Relaxed crystal structures

Ag2FeI4 (I-42m), relaxed in r2SCAN+U+rVV10:
{"group": "I-42m", "cell": {"a": 6.346, "c": 12.405}, "sites": [["Ag", "4d", 0, 0.5, 0.25], ["Fe", "2a", 0, 0, 0], ["I", "8i", 0.2527, 0.2527, 0.1128]]}

FeNbI6 (P1), relaxed in r2SCAN+U+rVV10:
{"group": "P1", "cell": {"a": 6.971, "b": 7.141, "c": 7.151, "alpha": 69.93, "beta": 79.4, "gamma": 60.8}, "sites": [["Fe", "1a", 0, 0, 0], ["Nb", "1a", 0.6759, 0.6465, 0.9999], ["I", "1a", 0.3393, 0.055, 0.7582], ["I", "1a", 0.3398, 0.5929, 0.2476], ["I", "1a", 0.6796, 0.4105, 0.762], ["I", "1a", 0.6827, 0.8974, 0.2379], ["I", "1a", 0.9841, 0.7559, 0.754], ["I", "1a", 0.9875, 0.2524, 0.2393]]}

Rb2FeI4 (P-1), relaxed in r2SCAN+U+rVV10:
{"group": "P-1", "cell": {"a": 7.657, "b": 8.134, "c": 10.242, "alpha": 89.46, "beta": 70.22, "gamma": 89.09}, "sites": [["Rb", "2i", 0.2017, 0.2311, 0.4578], ["Rb", "2i", 0.28, 0.2621, 0.9209], ["Fe", "2i", 0.2097, 0.749, 0.7087], ["I", "2i", 0.017, 0.5057, 0.2389], ["I", "2i", 0.0207, 0.9943, 0.2165], ["I", "2i", 0.3803, 0.761, 0.435], ["I", "2i", 0.4176, 0.7378, 0.8685]]}

HgFeI4 (I222), relaxed in r2SCAN+U+rVV10:
{"group": "I222", "cell": {"a": 6.041, "b": 6.162, "c": 12.549}, "sites": [["Hg", "2a", 0, 0, 0], ["Fe", "2c", 0, 0, 0.5], ["I", "8k", 0.2354, 0.2399, 0.3657]]}
